Relaxed structures: Fm-3m TiN(100) on R-3c LaAlO3(11-20)

9 cells of TiN(100) on 2 of LaAlO3(11-20), with [011] along [1-102]; the film is strained by +2.9% and −2.7% in the plane and +0.1% along its normal. The learned potential PET-MAD placed the film on the substrate, for up to three pairs of terminations. DFT then relaxed up to 6 Å on each side of the interface, with the rest of the substrate held and the rest of the film rigid, and the same atoms of each slab alone.

The interface (28 Al, 28 La, 54 N, 84 O and 54 Ti atoms), relaxed in r2SCAN+rVV10:
248
Lattice="5.3191 7.5582 0 -5.3598 7.5582 0 0 0 44.8" pbc="T T F"
O 1.631 3.772 7.106
O -3.703 7.579 7.061
O 1.637 7.579 7.061
O 1.61 11.33 7.106
O -0.18 5.679 7.908
O -0.201 13.237 7.908
La -2.744 5.682 8.03
La 2.596 5.682 8.03
La -2.757 9.454 8.049
La 2.583 9.454 8.049
O -0.112 1.883 8.075
O -0.133 9.441 8.075
Al 0.139 3.81 8.175
Al -5.19 7.535 8.153
Al 0.149 7.535 8.153
Al 0.118 11.368 8.175
O -1.428 3.824 9.258
O -1.378 7.517 9.336
O 3.961 7.517 9.336
O -1.448 11.382 9.258
O 1.189 3.871 9.647
O -4.096 7.45 9.578
O 1.243 7.45 9.578
O 1.169 11.429 9.647
O -2.713 9.449 10.649
O 2.627 9.449 10.649
La -0.02 1.877 10.776
Al -2.672 3.773 10.772
La -0.058 5.689 10.8
Al -2.695 7.564 10.773
Al 2.644 7.564 10.773
La -0.04 9.436 10.776
Al -2.692 11.331 10.772
La -0.078 13.247 10.8
O -2.629 5.666 10.892
O 2.71 5.666 10.892
O -1.248 3.672 12.016
O -1.268 11.23 12.016
O -4.027 7.651 12.126
O -1.364 7.658 12.12
O 1.312 7.651 12.126
O 3.975 7.658 12.12
O 1.436 3.693 12.236
O 1.416 11.251 12.236
O -0.015 5.669 13.3
O -0.036 13.227 13.3
Al 0 0 13.451
Al -0.01 3.779 13.451
La -2.685 5.669 13.451
La 2.654 5.669 13.451
Al -0.02 7.558 13.451
La -2.695 9.448 13.451
La 2.644 9.448 13.451
Al -0.03 11.337 13.451
O -0.005 1.89 13.601
O -0.025 9.448 13.601
O -1.42 3.885 14.713
O -3.95 7.452 14.713
O 1.39 7.452 14.713
O -1.441 11.444 14.713
O 1.249 3.885 14.863
O -1.28 7.452 14.863
O 4.06 7.452 14.863
O 1.229 11.444 14.863
O -2.695 9.448 15.975
O 2.644 9.448 15.975
La -0.005 1.89 16.125
Al -2.68 3.779 16.125
Al 2.659 3.779 16.125
La -0.015 5.669 16.125
Al -2.69 7.558 16.125
Al 2.649 7.558 16.125
La -0.025 9.448 16.125
La -0.036 13.227 16.125
O -2.685 5.669 16.276
O 2.654 5.669 16.276
O -1.27 3.673 17.388
O -4.1 7.665 17.388
O 1.239 7.665 17.388
O -1.29 11.231 17.388
O 1.4 3.673 17.538
O -1.431 7.665 17.538
O 3.909 7.665 17.538
O 1.38 11.231 17.538
O -0.015 5.669 18.65
O -0.036 13.227 18.65
Al 0 0 18.8
Al -0.01 3.779 18.8
La -2.685 5.669 18.8
La 2.654 5.669 18.8
Al -0.02 7.558 18.8
La -2.695 9.448 18.8
La 2.644 9.448 18.8
Al -0.03 11.337 18.8
O -0.005 1.89 18.951
O -0.025 9.448 18.951
O 1.432 7.45 20.021
O -3.92 7.458 20.034
O -1.371 3.891 20.133
O -1.385 11.443 20.12
O 1.294 3.888 20.156
O 4.088 7.446 20.25
O 1.288 11.45 20.16
O -1.254 7.448 20.252
O 2.697 9.441 21.347
O -2.673 9.457 21.301
La -0.037 1.9 21.439
Al 2.649 3.769 21.47
La -0.016 5.672 21.459
Al 2.661 7.539 21.492
Al -2.689 7.585 21.498
La -0.054 9.47 21.47
Al 2.62 11.342 21.506
La -0.03 13.207 21.497
O 2.668 5.647 21.633
O -2.693 5.692 21.659
O -4.174 7.677 22.639
O 1.176 7.665 22.596
O 1.292 3.635 22.751
O 1.231 11.214 22.752
O -1.388 3.716 22.889
O -1.346 11.2 22.895
O 3.909 7.601 22.995
O -1.471 7.758 23.02
Al 0.033 3.803 24.041
O -0.232 5.727 24.012
Al 0.166 7.532 24.074
Al -5.268 7.64 24.093
La 2.776 5.518 24.233
La -2.747 5.739 24.202
La 2.619 9.41 24.239
Al 0.106 11.258 24.228
O -0.055 13.249 24.197
La -2.689 9.52 24.3
O -0.235 1.943 24.428
O 0.007 9.347 24.49
O 1.788 7.391 25.104
O -3.804 7.686 25.156
O 1.703 11.381 25.194
O 1.281 4.063 25.253
N -1.14 4.188 27.056
Ti 0.933 4.554 27.131
N 3.002 5.089 27.098
N 4.755 7.556 27.072
N -1.748 8.4 27.062
N 2.397 9.263 27.091
Ti -0.783 2.09 27.246
N 1.237 2.446 27.229
N -3.52 5.859 27.171
N 0.561 6.674 27.237
Ti 2.548 7.148 27.16
Ti -3.81 7.914 27.163
Ti 0.261 8.874 27.233
N 0.007 10.934 27.212
Ti 2.038 11.323 27.167
Ti -1.409 6.281 27.33
Ti -2.008 10.556 27.282
Ti -0.293 13.025 27.258
N -0.85 2.087 29.239
N 0.915 4.594 29.244
N 2.68 7.144 29.236
Ti 4.746 7.554 29.25
N 0.306 8.82 29.242
N -0.303 13.021 29.244
Ti 1.235 2.487 29.297
Ti -1.15 4.171 29.273
Ti 2.969 5.071 29.269
Ti -3.535 5.868 29.297
N -1.458 6.285 29.273
Ti 0.624 6.702 29.309
N -3.84 7.955 29.257
Ti -1.772 8.4 29.286
Ti 2.393 9.23 29.253
N -2.058 10.505 29.268
Ti 0.023 10.925 29.309
N 2.092 11.326 29.258
Ti -0.857 2.094 31.338
Ti 2.686 7.133 31.349
Ti 0.317 8.814 31.347
N 1.221 2.509 31.407
N -1.156 4.188 31.398
Ti 0.921 4.601 31.365
N 2.992 5.033 31.397
N -3.535 5.87 31.408
Ti -1.465 6.285 31.363
N 0.614 6.709 31.409
N 4.764 7.552 31.391
Ti -3.841 7.966 31.363
N -1.762 8.388 31.405
N 2.387 9.231 31.391
Ti -2.066 10.493 31.362
N 0.011 10.914 31.411
Ti 2.086 11.33 31.363
Ti -0.285 13.015 31.352
N -0.854 2.091 33.478
Ti 1.22 2.511 33.507
Ti -1.158 4.191 33.507
N 0.919 4.61 33.478
Ti 2.992 5.031 33.507
Ti -3.536 5.871 33.507
N -1.459 6.29 33.478
Ti 0.615 6.711 33.507
N 2.692 7.129 33.478
Ti 4.766 7.55 33.507
N -3.836 7.969 33.478
Ti -1.763 8.39 33.507
N 0.314 8.809 33.478
Ti 2.388 9.23 33.507
N -2.063 10.489 33.478
Ti 0.01 10.91 33.507
N 2.088 11.328 33.478
N -0.29 13.008 33.478
Ti -0.856 2.09 35.587
N 1.221 2.509 35.606
N -1.156 4.189 35.606
Ti 0.917 4.609 35.587
N 2.994 5.029 35.606
N -3.534 5.869 35.606
Ti -1.46 6.289 35.587
N 0.617 6.708 35.606
Ti 2.69 7.129 35.587
N 4.767 7.548 35.606
Ti -3.838 7.968 35.587
N -1.761 8.388 35.606
Ti 0.313 8.808 35.587
N 2.39 9.228 35.606
Ti -2.065 10.488 35.587
N 0.012 10.907 35.606
Ti 2.086 11.328 35.587
Ti -0.292 13.007 35.587
Ti 1.221 2.509 37.585
Ti -1.157 4.189 37.585
Ti 2.994 5.029 37.585
Ti -3.534 5.868 37.585
Ti 0.617 6.708 37.585
Ti 4.767 7.548 37.585
Ti -1.761 8.388 37.585
Ti 2.39 9.228 37.585
Ti 0.012 10.907 37.585
N -0.854 2.092 37.764
N 0.919 4.611 37.764
N -1.458 6.291 37.764
N 2.692 7.131 37.764
N -3.836 7.971 37.764
N 0.315 8.81 37.764
N -2.063 10.49 37.764
N 2.088 11.33 37.764
N -0.29 13.009 37.764

The strained slab of Fm-3m TiN(100) alone (54 N and 54 Ti atoms), relaxed in r2SCAN+rVV10:
108
Lattice="5.3191 7.5582 0 -5.3598 7.5582 0 0 0 24" pbc="T T F"
N 1.086 2.56 6.674
N -1.291 4.24 6.674
N 2.859 5.079 6.674
N -3.669 5.919 6.674
N 0.481 6.759 6.674
N 4.632 7.599 6.674
N -1.896 8.439 6.674
N 2.255 9.278 6.674
N -0.123 10.958 6.674
Ti -0.989 2.14 6.846
Ti 0.784 4.66 6.846
Ti -1.594 6.339 6.846
Ti 2.557 7.179 6.846
Ti -3.971 8.018 6.846
Ti 0.179 8.858 6.846
Ti -2.198 10.538 6.846
Ti 1.952 11.378 6.846
Ti -0.425 13.057 6.846
N -0.989 2.14 8.82
N 0.784 4.66 8.82
N -1.594 6.339 8.82
N 2.557 7.179 8.82
N -3.971 8.019 8.82
N 0.179 8.859 8.82
N -2.198 10.538 8.82
N 1.952 11.378 8.82
N -0.425 13.058 8.82
Ti 1.086 2.56 8.863
Ti -1.291 4.24 8.864
Ti 2.859 5.08 8.864
Ti -3.669 5.919 8.864
Ti 0.482 6.759 8.864
Ti 4.632 7.599 8.863
Ti -1.896 8.439 8.863
Ti 2.255 9.279 8.863
Ti -0.123 10.958 8.864
Ti -0.989 2.14 10.916
Ti 0.784 4.66 10.916
Ti -1.594 6.339 10.916
Ti 2.557 7.179 10.916
Ti -3.971 8.019 10.916
Ti 0.179 8.858 10.916
Ti -2.198 10.538 10.916
Ti 1.952 11.378 10.916
Ti -0.425 13.057 10.916
N 1.086 2.56 10.973
N -1.291 4.24 10.973
N 2.859 5.079 10.973
N -3.669 5.919 10.973
N 0.482 6.759 10.973
N 4.632 7.599 10.973
N -1.896 8.439 10.973
N 2.255 9.278 10.973
N -0.123 10.958 10.973
N -0.988 2.14 13.043
N 0.785 4.66 13.043
N -1.593 6.339 13.043
N 2.558 7.179 13.043
N -3.97 8.019 13.043
N 0.18 8.858 13.043
N -2.197 10.538 13.043
N 1.954 11.378 13.043
N -0.424 13.058 13.043
Ti 1.085 2.561 13.071
Ti -1.292 4.241 13.071
Ti 2.858 5.08 13.071
Ti -3.67 5.92 13.071
Ti 0.481 6.76 13.071
Ti 4.631 7.6 13.071
Ti -1.897 8.44 13.071
Ti 2.254 9.28 13.071
Ti -0.124 10.959 13.071
Ti -0.99 2.139 15.152
N 1.087 2.559 15.171
N -1.29 4.238 15.171
Ti 0.783 4.659 15.152
N 2.86 5.078 15.171
N -3.668 5.918 15.171
Ti -1.594 6.338 15.152
N 0.483 6.758 15.171
Ti 2.556 7.178 15.152
N 4.633 7.598 15.171
Ti -3.972 8.018 15.152
N -1.895 8.437 15.171
Ti 0.179 8.858 15.152
N 2.256 9.277 15.171
Ti -2.199 10.537 15.152
N -0.122 10.957 15.171
Ti 1.952 11.377 15.152
Ti -0.426 13.057 15.152
Ti 1.087 2.559 17.15
Ti -1.291 4.238 17.15
Ti 2.86 5.078 17.15
Ti -3.668 5.918 17.15
Ti 0.482 6.758 17.15
Ti 4.633 7.598 17.15
Ti -1.895 8.437 17.15
Ti 2.256 9.277 17.15
Ti -0.122 10.957 17.15
N -0.988 2.141 17.328
N 0.785 4.661 17.328
N -1.592 6.34 17.328
N 2.558 7.18 17.328
N -3.97 8.02 17.328
N 0.181 8.86 17.328
N -2.197 10.54 17.328
N 1.954 11.379 17.328
N -0.424 13.059 17.328

The interface (28 Al, 28 La, 54 N, 84 O and 54 Ti atoms), relaxed in r2SCAN+rVV10:
248
Lattice="5.3191 7.5582 0 -5.3598 7.5582 0 0 0 44.8" pbc="T T F"
O 1.663 3.761 7.076
O -1.699 7.576 7.08
O 3.64 7.576 7.08
O 1.642 11.319 7.076
La -2.687 5.672 8.003
O -0.013 5.671 7.983
La 2.653 5.672 8.003
La -2.697 9.449 8.044
La 2.642 9.449 8.044
O -0.034 13.23 7.983
O -0.005 1.888 8.108
O -0.025 9.446 8.108
Al 0.2 3.797 8.169
Al -0.233 7.542 8.171
Al 5.107 7.542 8.171
Al 0.18 11.356 8.169
O -1.448 3.825 9.18
O -3.925 7.513 9.189
O 1.415 7.513 9.189
O -1.469 11.383 9.18
O 1.177 3.83 9.679
O -1.211 7.504 9.68
O 4.129 7.504 9.68
O 1.157 11.388 9.679
O -2.693 9.448 10.663
O 2.646 9.448 10.663
La -0.005 1.89 10.77
La -0.015 5.671 10.79
Al -2.693 7.565 10.767
Al 2.647 7.565 10.767
La -0.025 9.449 10.77
Al -2.698 11.329 10.766
Al 2.641 11.329 10.766
La -0.035 13.229 10.79
O -2.686 5.668 10.858
O 2.654 5.668 10.858
O -1.229 3.7 11.981
O -4.14 7.638 11.983
O 1.199 7.638 11.983
O -1.25 11.258 11.981
O 1.455 3.691 12.249
O -1.487 7.644 12.248
O 3.853 7.644 12.248
O 1.435 11.249 12.249
O -0.015 5.669 13.294
O -0.036 13.227 13.294
Al 0 0 13.444
Al -0.01 3.779 13.444
La -2.685 5.669 13.444
La 2.654 5.669 13.444
Al -0.02 7.558 13.444
La -2.695 9.448 13.444
La 2.644 9.448 13.444
Al -0.03 11.337 13.444
O -0.005 1.89 13.595
O -0.025 9.448 13.595
O -1.42 3.885 14.706
O -3.95 7.452 14.706
O 1.39 7.452 14.706
O -1.441 11.444 14.706
O 1.249 3.885 14.857
O -1.28 7.452 14.857
O 4.06 7.452 14.857
O 1.229 11.444 14.857
O -2.695 9.448 15.969
O 2.644 9.448 15.969
La -0.005 1.89 16.119
Al -2.68 3.779 16.119
Al 2.659 3.779 16.119
La -0.015 5.669 16.119
Al -2.69 7.558 16.119
Al 2.649 7.558 16.119
La -0.025 9.448 16.119
La -0.036 13.227 16.119
O -2.685 5.669 16.269
O 2.654 5.669 16.269
O -1.27 3.673 17.381
O -4.1 7.665 17.381
O 1.239 7.665 17.381
O -1.29 11.231 17.381
O 1.4 3.673 17.532
O -1.431 7.665 17.532
O 3.909 7.665 17.532
O 1.38 11.231 17.532
O -0.015 5.669 18.643
O -0.036 13.227 18.643
Al 0 0 18.794
Al -0.01 3.779 18.794
La -2.685 5.669 18.794
La 2.654 5.669 18.794
Al -0.02 7.558 18.794
La -2.695 9.448 18.794
La 2.644 9.448 18.794
Al -0.03 11.337 18.794
O -0.005 1.89 18.944
O -0.025 9.448 18.944
O -1.47 3.844 20.008
O -3.9 7.493 20.008
O 1.447 7.488 19.988
O -1.498 11.407 19.988
O 1.201 3.844 20.274
O -1.243 7.494 20.256
O 4.107 7.494 20.274
O 1.191 11.402 20.256
La -0.026 9.448 21.446
O 2.649 9.431 21.437
O -2.701 9.465 21.437
La -0.005 1.89 21.454
Al -2.676 3.795 21.486
Al 2.67 3.815 21.47
O -2.685 5.669 21.534
La -0.025 5.657 21.482
O 2.654 5.669 21.531
Al -2.694 7.543 21.486
Al 2.638 7.522 21.471
La -0.027 13.238 21.482
O -1.176 3.74 22.611
O 1.168 7.505 22.575
O -4.195 7.597 22.611
O -1.219 11.39 22.576
O -1.478 7.544 23.004
O 1.426 11.353 23.005
O 1.424 3.812 23.102
O 3.884 7.526 23.102
Al 0.092 7.596 24.025
O -0.025 9.448 23.967
Al -0.143 11.3 24.026
Al -0.197 3.776 24.162
La -2.686 5.67 24.221
Al -5.174 7.563 24.161
La 2.644 9.415 24.176
La -2.696 9.481 24.176
O -0.075 5.689 24.283
La 2.654 5.668 24.288
O 0.022 13.208 24.285
O -0.007 1.89 24.364
O -1.789 3.74 25.131
O -3.584 7.599 25.131
O 1.479 7.739 25.142
O -1.53 11.156 25.142
N -2.688 5.671 27.047
N -0.915 8.166 26.967
N 0.857 10.734 26.968
Ti -2.327 3.6 27.141
Ti -3.049 7.742 27.141
Ti 1.139 8.491 27.123
N 3.237 9.024 27.055
N -3.295 9.875 27.054
Ti -1.197 10.409 27.122
Ti -0.008 1.892 27.239
N -0.257 3.995 27.19
N 1.468 6.429 27.237
N -5.12 7.347 27.189
N -1.527 12.471 27.235
Ti -0.573 6.062 27.264
Ti 0.515 12.838 27.263
Ti 1.747 4.394 27.35
Ti 3.554 6.948 27.351
N -0.009 1.892 29.234
N -2.39 3.585 29.218
Ti -2.689 5.671 29.24
N -0.621 6.092 29.239
N -2.987 7.757 29.218
Ti -0.932 8.219 29.208
N 1.148 8.606 29.201
N -1.206 10.294 29.201
Ti 0.874 10.681 29.208
N 0.563 12.809 29.238
Ti -0.322 3.969 29.302
N 1.764 4.401 29.287
Ti 1.448 6.526 29.319
N 3.538 6.941 29.287
Ti -5.055 7.373 29.301
Ti 3.208 9.064 29.26
Ti -3.266 9.836 29.26
Ti -1.507 12.374 29.318
Ti -0.009 1.892 31.335
Ti -2.387 3.568 31.322
Ti -0.613 6.092 31.33
Ti -2.99 7.774 31.322
Ti 1.156 8.61 31.321
Ti -1.214 10.29 31.321
Ti 0.555 12.808 31.329
N -0.316 3.987 31.397
Ti 1.772 4.402 31.369
N -2.689 5.671 31.375
N 1.459 6.511 31.408
Ti 3.53 6.94 31.369
N -5.062 7.355 31.396
N -0.914 8.193 31.362
N 3.23 9.033 31.38
N -3.288 9.868 31.38
N 0.856 10.707 31.362
N -1.517 12.389 31.407
N -0.008 1.891 33.461
N -2.385 3.571 33.461
Ti -0.312 3.992 33.489
N 1.765 4.411 33.461
Ti -2.689 5.671 33.489
N -0.612 6.09 33.461
Ti 1.461 6.511 33.489
N 3.538 6.93 33.461
Ti -5.067 7.351 33.489
N -2.99 7.77 33.461
Ti -0.916 8.191 33.489
N 1.161 8.61 33.461
Ti 3.234 9.031 33.489
Ti -3.294 9.87 33.489
N -1.217 10.289 33.461
Ti 0.857 10.71 33.489
Ti -1.521 12.39 33.489
N 0.556 12.809 33.461
Ti -0.009 1.891 35.57
Ti -2.387 3.57 35.57
N -0.31 3.99 35.589
Ti 1.764 4.41 35.57
N -2.688 5.669 35.589
Ti -0.614 6.09 35.57
N 1.463 6.509 35.589
Ti 3.537 6.929 35.57
N -5.065 7.349 35.589
Ti -2.992 7.769 35.57
N -0.915 8.189 35.589
Ti 1.159 8.609 35.57
N 3.236 9.028 35.589
N -3.292 9.868 35.589
Ti -1.218 10.289 35.57
N 0.858 10.708 35.589
N -1.519 12.388 35.589
Ti 0.555 12.808 35.57
Ti -0.31 3.99 37.568
Ti -2.688 5.669 37.568
Ti 1.463 6.509 37.568
Ti -5.065 7.349 37.568
Ti -0.915 8.188 37.568
Ti 3.236 9.028 37.568
Ti -3.292 9.868 37.568
Ti 0.858 10.708 37.568
Ti -1.519 12.387 37.568
N -0.007 1.893 37.746
N -2.385 3.572 37.746
N 1.766 4.412 37.746
N -0.612 6.092 37.746
N 3.539 6.931 37.746
N -2.99 7.771 37.746
N 1.161 8.611 37.746
N -1.217 10.291 37.746
N 0.557 12.81 37.746

The interface (28 Al, 28 La, 54 N, 84 O and 54 Ti atoms), relaxed in r2SCAN+rVV10:
248
Lattice="5.3191 7.5582 0 -5.3598 7.5582 0 0 0 44.8" pbc="T T F"
O -1.704 3.759 7.06
O -3.671 7.579 7.059
O 1.669 7.579 7.059
O -1.724 11.317 7.06
La -2.686 5.67 8
O -0.015 5.668 7.954
La 2.654 5.67 8
La -2.694 9.451 8.044
La 2.645 9.451 8.044
O -0.036 13.226 7.954
O -0.003 1.89 8.087
Al -0.229 3.799 8.148
Al -5.141 7.539 8.148
Al 0.199 7.539 8.148
O -0.024 9.448 8.087
Al -0.25 11.357 8.148
O 1.404 3.832 9.213
O -1.435 7.505 9.208
O 3.905 7.505 9.208
O 1.383 11.39 9.213
O -1.219 3.844 9.638
O -4.151 7.489 9.636
O 1.188 7.489 9.636
O -1.239 11.403 9.638
O -2.695 9.447 10.646
O 2.645 9.447 10.646
La -0.006 1.892 10.768
Al -2.665 3.772 10.764
La -0.016 5.67 10.782
Al -2.705 7.566 10.763
Al 2.634 7.566 10.763
La -0.026 9.45 10.768
Al -2.685 11.33 10.764
La -0.036 13.229 10.782
O -2.683 5.67 10.868
O 2.656 5.67 10.868
O 1.286 3.697 12.059
O -1.315 7.64 12.056
O 4.024 7.64 12.056
O 1.266 11.255 12.059
O -1.396 3.671 12.165
O -3.972 7.663 12.166
O 1.367 7.663 12.166
O -1.417 11.23 12.165
O -0.015 5.669 13.291
O -0.036 13.227 13.291
Al 0 0 13.441
Al -0.01 3.779 13.441
La -2.685 5.669 13.441
La 2.654 5.669 13.441
Al -0.02 7.558 13.441
La -2.695 9.448 13.441
La 2.644 9.448 13.441
Al -0.03 11.337 13.441
O -0.005 1.89 13.591
O -0.025 9.448 13.591
O -1.42 3.885 14.703
O -3.95 7.452 14.703
O 1.39 7.452 14.703
O -1.441 11.444 14.703
O 1.249 3.885 14.854
O -1.28 7.452 14.854
O 4.06 7.452 14.854
O 1.229 11.444 14.854
O -2.695 9.448 15.965
O 2.644 9.448 15.965
La -0.005 1.89 16.116
Al -2.68 3.779 16.116
Al 2.659 3.779 16.116
La -0.015 5.669 16.116
Al -2.69 7.558 16.116
Al 2.649 7.558 16.116
La -0.025 9.448 16.116
La -0.036 13.227 16.116
O -2.685 5.669 16.266
O 2.654 5.669 16.266
O -1.27 3.673 17.378
O -4.1 7.665 17.378
O 1.239 7.665 17.378
O -1.29 11.231 17.378
O 1.4 3.673 17.529
O -1.431 7.665 17.529
O 3.909 7.665 17.529
O 1.38 11.231 17.529
O -0.015 5.669 18.64
O -0.036 13.227 18.64
Al 0 0 18.791
Al -0.01 3.779 18.791
La -2.685 5.669 18.791
La 2.654 5.669 18.791
Al -0.02 7.558 18.791
La -2.695 9.448 18.791
La 2.644 9.448 18.791
Al -0.03 11.337 18.791
O -0.005 1.89 18.941
O -0.025 9.448 18.941
O 1.349 3.906 20.107
O -1.38 7.431 20.107
O 3.968 7.427 20.102
O 1.321 11.468 20.102
O -1.312 3.88 20.182
O -4.035 7.457 20.155
O 1.281 7.458 20.182
O -1.356 11.439 20.155
O 2.645 9.448 21.249
O -2.695 9.448 21.325
La -0.036 13.227 21.42
La -0.002 1.91 21.45
Al 2.637 3.783 21.488
La -0.015 5.669 21.486
Al -2.667 7.554 21.489
Al 2.674 7.59 21.477
La -0.029 9.427 21.451
Al 2.614 11.306 21.477
O -2.675 5.64 21.631
O 2.644 5.697 21.631
O 1.191 3.687 22.671
O -1.222 7.65 22.672
O 4.057 7.784 22.672
O 1.232 11.111 22.672
O -3.943 7.663 22.946
O -1.447 11.233 22.946
O -1.408 3.616 23.055
O 1.378 7.722 23.053
O -0.035 13.227 23.834
Al 5.209 7.542 24.028
Al 0.08 11.354 24.028
Al 0.176 3.731 24.194
La -2.658 5.613 24.155
O -0.015 5.668 24.203
La 2.627 5.725 24.155
Al -0.206 7.606 24.195
La -2.695 9.448 24.247
La 2.644 9.447 24.4
O 0.101 1.83 24.499
O -0.132 9.508 24.498
O 1.782 3.859 25.159
O 3.88 7.274 25.192
O -1.812 7.478 25.16
O 1.409 11.622 25.192
N -4.469 6.942 27.006
N -0.923 11.954 27.006
N -2.084 5.249 27.09
N 2.052 6.089 27.09
Ti 4.154 6.606 27.127
N -2.696 9.448 27.056
Ti 1.134 12.29 27.127
Ti 0.54 1.499 27.242
N 0.243 3.57 27.218
Ti 2.298 3.978 27.151
Ti -2.33 7.36 27.151
N -0.276 7.768 27.218
N 3.819 8.687 27.237
Ti -0.572 9.839 27.243
N 1.468 10.209 27.237
Ti -0.016 5.669 27.281
Ti 1.727 8.149 27.35
Ti -1.76 3.189 27.351
N 0.595 1.467 29.241
N 2.367 3.977 29.235
N 4.146 6.512 29.217
Ti -4.46 6.91 29.223
N -2.399 7.361 29.235
Ti -2.696 9.448 29.244
N -0.627 9.871 29.241
Ti -0.932 11.986 29.223
N 1.141 12.384 29.217
N -1.789 3.162 29.297
Ti 0.302 3.574 29.319
Ti -2.123 5.28 29.287
N -0.016 5.669 29.259
Ti 2.091 6.058 29.287
Ti -0.334 7.763 29.319
N 1.757 8.176 29.297
Ti 3.842 8.603 29.323
Ti 1.445 10.293 29.323
Ti 0.59 1.467 31.34
Ti 2.361 3.994 31.341
Ti 4.138 6.511 31.34
Ti -2.393 7.344 31.341
Ti -0.621 9.871 31.341
Ti 1.15 12.385 31.341
Ti -1.794 3.157 31.384
N 0.29 3.572 31.413
N -2.096 5.25 31.399
Ti -0.016 5.669 31.355
N 2.064 6.088 31.399
N -4.469 6.926 31.378
N -0.322 7.766 31.413
Ti 1.762 8.181 31.384
N 3.836 8.607 31.42
N -2.696 9.448 31.386
N 1.452 10.289 31.42
N -0.922 11.97 31.378
N 0.59 1.469 33.477
N -1.788 3.149 33.477
Ti 0.286 3.57 33.505
N 2.363 3.989 33.477
Ti -2.092 5.25 33.505
N -0.015 5.668 33.477
Ti 2.059 6.089 33.505
N 4.136 6.508 33.477
Ti -4.47 6.929 33.505
N -2.392 7.348 33.477
Ti -0.319 7.769 33.505
N 1.758 8.188 33.477
Ti 3.832 8.609 33.505
Ti -2.696 9.448 33.505
N -0.619 9.867 33.477
Ti 1.454 10.288 33.505
Ti -0.923 11.968 33.505
N 1.154 12.387 33.477
Ti 0.588 1.469 35.586
Ti -1.789 3.148 35.586
N 0.287 3.568 35.604
Ti 2.361 3.988 35.586
N -2.09 5.247 35.604
Ti -0.016 5.668 35.586
N 2.06 6.087 35.604
Ti 4.134 6.507 35.586
N -4.468 6.927 35.604
Ti -2.394 7.347 35.586
N -0.317 7.767 35.604
Ti 1.757 8.187 35.586
N 3.833 8.607 35.604
N -2.695 9.446 35.604
Ti -0.621 9.867 35.586
N 1.456 10.286 35.604
N -0.922 11.966 35.604
Ti 1.152 12.386 35.586
Ti 0.287 3.567 37.584
Ti -2.09 5.247 37.584
Ti 2.06 6.087 37.584
Ti -4.468 6.927 37.584
Ti -0.317 7.766 37.584
Ti 3.833 8.606 37.584
Ti -2.695 9.446 37.584
Ti 1.456 10.286 37.584
Ti -0.922 11.966 37.584
N 0.59 1.471 37.762
N -1.787 3.15 37.762
N 2.363 3.99 37.762
N -0.014 5.67 37.762
N 4.136 6.509 37.762
N -2.392 7.349 37.762
N 1.759 8.189 37.762
N -0.619 9.869 37.762
N 1.154 12.388 37.762
